Relaxed structures: Cm ScAl3N4(010) [wurtzite (11-20)] on Cm AlGa3N4(010) [wurtzite (11-20)]

1 cell of ScAl3N4(010) on 1 of AlGa3N4(010), with [001] along [001]; the film is strained by +1.6% and −2.1% in the plane and +0.4% along its normal. The learned potential PET-MAD placed the film on the substrate, for up to three pairs of terminations. DFT then relaxed up to 6 Å on each side of the interface, with the rest of the substrate held and the rest of the film rigid, and the same atoms of each slab alone.

The interface (48 Al, 36 Ga, 96 N and 12 Sc atoms), relaxed in r2SCAN+rVV10:
192
Lattice="5.4754 0 0 0.0009 10.2742 0 0 0 50.4" pbc="T T F"
N 0.877 0.645 6.782
N 0.904 5.853 6.824
N 2.712 8.364 6.837
N 2.756 3.216 6.89
Ga 1.083 2.449 7.046
Ga 2.538 5.029 7.031
Ga 2.558 10.172 7.034
Al 1.093 7.612 7.065
Ga 5.45 0.002 8.35
N 3.646 0.691 8.39
Al 3.665 2.589 8.383
N 5.436 3.203 8.4
Ga 5.462 5.155 8.351
N 3.65 5.781 8.392
Ga 3.67 7.72 8.361
N 0.036 8.324 8.415
Ga 2.737 0.014 10.008
N 0.9 0.633 9.971
Ga 0.919 2.582 10.008
N 2.783 3.173 9.989
Ga 2.731 5.136 10.001
N 0.909 5.814 9.976
Al 0.922 7.716 10.007
N 2.714 8.336 9.984
N 3.658 0.689 11.564
Al 3.653 2.587 11.564
N 5.441 3.205 11.564
Ga 0.01 5.158 11.564
N 3.652 5.774 11.564
Ga 3.652 7.718 11.564
N 0.042 8.312 11.564
Ga 0.001 10.273 11.564
Ga 2.747 0.021 13.145
N 0.914 0.637 13.145
Ga 0.914 2.581 13.145
N 2.779 3.175 13.145
Ga 2.738 5.136 13.145
N 0.921 5.827 13.145
Al 0.916 7.724 13.145
N 2.704 8.342 13.145
N 3.658 0.689 14.726
Al 3.653 2.587 14.726
N 5.441 3.205 14.726
Ga 0.01 5.158 14.726
N 3.652 5.774 14.726
Ga 3.652 7.718 14.726
N 0.042 8.312 14.726
Ga 0.001 10.273 14.726
Ga 2.747 0.021 16.307
N 0.914 0.637 16.307
Ga 0.914 2.581 16.307
N 2.779 3.175 16.307
Ga 2.738 5.136 16.307
N 0.921 5.827 16.307
Al 0.916 7.724 16.307
N 2.704 8.342 16.307
N 3.658 0.689 17.887
Al 3.653 2.587 17.887
N 5.441 3.205 17.887
Ga 0.01 5.158 17.887
N 3.652 5.774 17.887
Ga 3.652 7.718 17.887
N 0.042 8.312 17.887
Ga 0.001 10.273 17.887
Al 0.919 7.721 19.445
Ga 2.746 0.023 19.469
N 0.914 0.643 19.468
Ga 0.916 2.584 19.464
N 2.776 3.179 19.457
Ga 2.741 5.138 19.471
N 0.923 5.821 19.472
N 2.702 8.347 19.457
Ga 0.001 0.003 21.047
Al 3.654 2.588 21.028
N 5.441 3.212 21.042
Ga 3.65 7.727 21.032
N 0.029 8.319 20.99
N 3.658 0.686 21.058
Ga 0.006 5.159 21.053
N 3.649 5.783 21.058
Al 0.897 7.729 22.548
Ga 2.743 0.025 22.645
N 0.916 0.661 22.625
Ga 0.916 2.595 22.618
N 2.775 3.189 22.583
Ga 2.742 5.146 22.646
N 2.679 8.345 22.604
N 0.911 5.82 22.652
N 5.446 8.397 24.012
Ga 5.47 0.056 24.212
Al 3.636 2.593 24.153
N 5.441 3.16 24.234
Ga 0.007 5.122 24.24
Ga 3.654 7.734 24.169
N 3.627 0.69 24.265
N 3.643 5.78 24.258
N 2.693 3.264 25.614
Sc 0.924 7.759 25.709
Al 2.782 0.02 25.829
N 0.965 0.647 25.844
Al 0.947 2.591 25.761
Al 2.752 5.147 25.8
N 2.87 8.402 25.823
N 0.95 5.686 25.863
Sc 3.668 2.626 27.308
N 5.423 8.441 27.338
Al 0.026 0.046 27.407
N 3.673 0.555 27.421
N 0.163 3.197 27.381
Al 0.058 5.103 27.417
N 3.698 5.745 27.388
Al 3.704 7.728 27.378
N 2.696 3.297 28.944
N 0.971 0.615 28.999
Al 0.974 2.581 28.977
Al 2.772 5.175 28.99
N 0.935 5.663 29.006
Sc 0.934 7.744 28.959
N 2.9 8.325 28.988
Al 2.805 10.238 29
Al 0.041 0.036 30.597
N 3.677 0.519 30.599
Sc 3.669 2.601 30.569
N 0.16 3.182 30.585
Al 0.067 5.09 30.594
N 3.711 5.748 30.589
Al 3.716 7.717 30.586
N 5.435 8.432 30.58
N 0.976 0.616 32.191
Al 0.977 2.592 32.192
N 2.691 3.299 32.193
Al 2.783 5.168 32.191
N 0.939 5.642 32.191
Sc 0.937 7.727 32.192
N 2.902 8.312 32.192
Al 2.807 10.226 32.191
Al 0.045 0.03 33.798
N 3.676 0.505 33.798
Sc 3.675 2.59 33.799
N 0.164 3.175 33.798
Al 0.069 5.089 33.798
N 3.714 5.753 33.798
Al 3.715 7.729 33.799
N 5.429 8.436 33.799
N 0.976 0.616 35.405
Al 0.977 2.592 35.406
N 2.691 3.299 35.406
Al 2.783 5.168 35.405
N 0.939 5.642 35.405
Sc 0.937 7.727 35.406
N 2.902 8.312 35.405
Al 2.807 10.226 35.405
Al 0.045 0.03 37.012
N 3.676 0.505 37.012
Sc 3.675 2.59 37.013
N 0.164 3.175 37.012
Al 0.069 5.089 37.012
N 3.714 5.753 37.012
Al 3.715 7.729 37.013
N 5.429 8.436 37.013
N 0.976 0.616 38.619
Al 0.977 2.592 38.62
N 2.691 3.299 38.62
Al 2.783 5.168 38.618
N 0.939 5.642 38.619
Sc 0.937 7.727 38.62
N 2.902 8.312 38.619
Al 2.807 10.226 38.619
Al 0.022 0.033 40.179
N 3.664 0.526 40.186
N 0.147 3.184 40.22
Al 0.055 5.096 40.169
N 3.702 5.754 40.202
Al 3.727 7.734 40.211
Sc 3.648 2.606 40.279
N 5.456 8.427 40.277
Al 2.773 0.034 41.812
N 0.943 0.624 41.799
Al 2.748 5.172 41.806
N 0.944 5.692 41.757
N 2.914 8.391 41.82
Al 0.921 2.595 41.872
N 2.66 3.301 41.943
Sc 0.97 7.779 41.956
Al 5.338 5.007 43.07
Al 5.276 10.24 43.145
Al 3.889 7.641 43.197
N 3.664 0.731 43.269
N 3.737 5.834 43.267
N 0.027 3.245 43.379
Sc 3.591 2.667 43.643
N 5.421 8.495 43.555

The strained slab of Cm ScAl3N4(010) [wurtzite (11-20)] alone (36 Al, 48 N and 12 Sc atoms), relaxed in r2SCAN+rVV10:
96
Lattice="5.4754 0 0 0.0009 10.2742 0 0 0 32" pbc="T T F"
Sc 0.837 7.816 6.948
N 2.671 3.382 7.027
N 2.745 8.392 7.242
N 0.999 0.72 7.341
Al 1.138 2.523 7.388
N 0.927 5.896 7.356
Al 2.534 5.123 7.467
Al 2.591 10.155 7.547
Sc 3.702 2.656 8.631
N 5.388 8.459 8.646
Al 3.66 7.741 8.731
Al 0.006 0.051 8.798
N 0.166 3.267 8.78
Al 0.028 5.181 8.801
N 3.677 5.777 8.814
N 3.678 0.577 8.857
N 2.709 3.298 10.308
Sc 0.924 7.755 10.28
N 0.964 0.622 10.411
Al 0.979 2.599 10.386
Al 2.753 5.18 10.422
N 0.922 5.675 10.425
N 2.895 8.339 10.388
Al 2.799 10.246 10.449
N 5.448 8.422 11.949
Al 0.043 0.028 11.999
N 3.685 0.53 12.014
Sc 3.672 2.612 11.955
N 0.162 3.192 11.984
Al 0.064 5.103 11.999
N 3.707 5.749 11.994
Al 3.718 7.722 11.977
N 0.978 0.618 13.588
Al 0.978 2.594 13.589
N 2.692 3.301 13.589
Al 2.785 5.17 13.588
N 0.941 5.644 13.588
Sc 0.939 7.729 13.589
N 2.904 8.314 13.589
Al 2.809 10.229 13.588
Al 0.047 0.033 15.195
N 3.678 0.507 15.195
Sc 3.676 2.592 15.196
N 0.166 3.177 15.195
Al 0.07 5.091 15.195
N 3.716 5.755 15.195
Al 3.717 7.731 15.196
N 5.43 8.438 15.196
N 0.978 0.618 16.802
Al 0.978 2.594 16.803
N 2.692 3.301 16.803
Al 2.785 5.17 16.802
N 0.941 5.644 16.802
Sc 0.939 7.729 16.803
N 2.904 8.314 16.802
Al 2.809 10.229 16.802
Al 0.047 0.033 18.409
N 3.678 0.507 18.409
Sc 3.676 2.592 18.41
N 0.166 3.177 18.409
Al 0.07 5.091 18.409
N 3.716 5.755 18.409
Al 3.717 7.731 18.41
N 5.43 8.438 18.41
N 0.978 0.618 20.016
Al 0.978 2.594 20.017
N 2.692 3.301 20.017
Al 2.785 5.17 20.015
N 0.941 5.644 20.016
Sc 0.939 7.729 20.017
N 2.904 8.314 20.016
Al 2.809 10.229 20.016
Al 0.024 0.035 21.576
N 3.666 0.528 21.583
N 0.149 3.187 21.617
Al 0.057 5.098 21.566
N 3.704 5.756 21.599
Al 3.728 7.736 21.608
Sc 3.65 2.608 21.676
N 5.458 8.429 21.674
Al 2.774 0.036 23.209
N 0.944 0.626 23.196
Al 2.749 5.174 23.203
N 0.946 5.695 23.154
N 2.916 8.393 23.217
Al 0.923 2.598 23.269
N 2.661 3.304 23.34
Sc 0.971 7.781 23.353
Al 5.339 5.009 24.467
Al 5.278 10.242 24.542
Al 3.89 7.643 24.594
N 3.666 0.734 24.666
N 3.739 5.836 24.664
N 0.028 3.247 24.776
Sc 3.592 2.669 25.04
N 5.423 8.497 24.952
